Relaxed crystal structures

ZrTi2O5 (C2/m), relaxed in r2SCAN+U:
{"group": "C2/m", "cell": {"a": 5.547, "b": 3.22, "c": 11.313, "beta": 99.22}, "sites": [["Zr", "2a", 0, 0, 0], ["Ti", "4i", 0.1789, 0, 0.6185], ["O", "2d", 0, 0.5, 0.5], ["O", "4i", 0.1116, 0, 0.3191], ["O", "4i", 0.3622, 0, 0.0874]]}

ZrTi2O5 (Cmcm), relaxed in r2SCAN+U:
{"group": "Cmcm", "cell": {"a": 3.814, "b": 10.248, "c": 10.522}, "sites": [["Zr", "4c", 0, 0.19, 0.25], ["Ti", "8f", 0, 0.1352, 0.5546], ["O", "4c", 0, 0.7672, 0.25], ["O", "8f", 0, 0.0491, 0.1179], ["O", "8f", 0, 0.3132, 0.0695]]}

ZrTi2O5 (C2/c), relaxed in r2SCAN+U:
{"group": "C2/c", "cell": {"a": 10.439, "b": 5.318, "c": 7.399, "beta": 112.11}, "sites": [["Zr", "4a", 0, 0, 0], ["Ti", "8f", 0.1311, 0.494, 0.2217], ["O", "4e", 0, 0.1995, 0.25], ["O", "8f", 0.0744, 0.656, 0.4383], ["O", "8f", 0.1926, 0.8449, 0.1622]]}

ZrTi2O5 (C2/m), relaxed in r2SCAN+U:
{"group": "C2/m", "cell": {"a": 10.378, "b": 3.891, "c": 9.72, "beta": 90.14}, "sites": [["Ti", "4i", 0.1322, 0, 0.0453], ["Zr", "4i", 0.7828, 0, 0.268], ["Ti", "4i", 0.0567, 0, 0.36], ["O", "4i", 0.6808, 0, 0.056], ["O", "4i", 0.2317, 0, 0.2377], ["O", "4i", 0.5912, 0, 0.3436], ["O", "4i", 0.9569, 0, 0.1488], ["O", "4i", 0.8789, 0, 0.443]]}

ZrTi2O5 (P21/c), relaxed in r2SCAN+U:
{"group": "P2_1/c", "cell": {"a": 25.256, "b": 5.227, "c": 5.447, "beta": 96.42}, "sites": [["Zr", "4e", 0.0553, 0.0365, 0.1982], ["Zr", "4e", 0.1458, 0.9673, 0.7676], ["Ti", "4e", 0.247, 0.4914, 0.6827], ["Ti", "4e", 0.3054, 0.5057, 0.2826], ["Ti", "4e", 0.3947, -0.0012, 0.1853], ["Ti", "4e", 0.456, 0.0059, 0.7869], ["O", "4e", 0.0142, 0.3267, 0.3486], ["O", "4e", 0.0885, 0.7525, 0.4489], ["O", "4e", 0.1118, 0.2373, 0.5045], ["O", "4e", 0.1796, 0.6508, 0.6386], ["O", "4e", 0.2231, 0.3571, 0.3172], ["O", "4e", 0.2793, 0.7939, 0.4825], ["O", "4e", 0.3196, 0.3365, 0.6496], ["O", "4e", 0.3815, 0.8431, 0.8165], ["O", "4e", 0.4226, 0.2954, 0.9844], ["O", "4e", 0.4729, 0.8516, 0.1506]]}

ZrTi2O5 (C2/m), relaxed in r2SCAN+U:
{"group": "I2/m", "cell": {"a": 7.263, "b": 4.188, "c": 6.498, "beta": 92.8}, "sites": [["Zr", "2a", 0, 0, 0], ["Ti", "4i", 0.7999, 0, 0.4302], ["O", "2b", 0, 0.5, 0], ["O", "4i", 0.2652, 0, 0.8842], ["O", "4i", 0.0679, 0, 0.3167]]}

ZrTi2O5 (Cmc21), relaxed in r2SCAN+U:
{"group": "Cmc2_1", "cell": {"a": 3.899, "b": 10.287, "c": 10.266}, "sites": [["Zr", "4a", 0, 0.1336, 0.565], ["Ti", "4a", 0, 0.1385, 0.936], ["Ti", "4a", 0, 0.1892, 0.2542], ["O", "4a", 0, 0.7647, 0.2486], ["O", "4a", 0, 0.0524, 0.1147], ["O", "4a", 0, 0.0479, 0.3785], ["O", "4a", 0, 0.3078, 0.0733], ["O", "4a", 0, 0.3088, 0.4292]]}

ZrTi2O5 (P2/c), relaxed in r2SCAN+U:
{"group": "P2/c", "cell": {"a": 31.434, "b": 5.217, "c": 5.516, "beta": 92.25}, "sites": [["Zr", "2e", 0, 0.3099, 0.25], ["Zr", "4g", 0.087, 0.7927, 0.117], ["Zr", "4g", 0.1595, 0.7129, 0.6489], ["Ti", "4g", 0.2408, 0.2374, 0.5274], ["Ti", "4g", 0.285, 0.2549, 0.0952], ["Ti", "4g", 0.3585, 0.7502, 0.9846], ["Ti", "4g", 0.4053, 0.7517, 0.5608], ["Ti", "4g", 0.4764, 0.7455, 0.9547], ["O", "4g", 0.0367, 0.4462, 0.5606], ["O", "4g", 0.0496, 0.0398, 0.3097], ["O", "4g", 0.1144, 0.5004, 0.3438], ["O", "4g", 0.1315, 0.9891, 0.4033], ["O", "4g", 0.1873, 0.4048, 0.5017], ["O", "4g", 0.2212, 0.106, 0.1707], ["O", "4g", 0.2656, 0.558, 0.3175], ["O", "4g", 0.2977, 0.0978, 0.4372], ["O", "4g", 0.3466, 0.6058, 0.637], ["O", "4g", 0.3803, 0.061, 0.763], ["O", "4g", 0.4188, 0.5994, 0.913], ["O", "4g", 0.4629, 0.902, 0.6039], ["O", "2f", 0.5, 0.5656, 0.25]]}
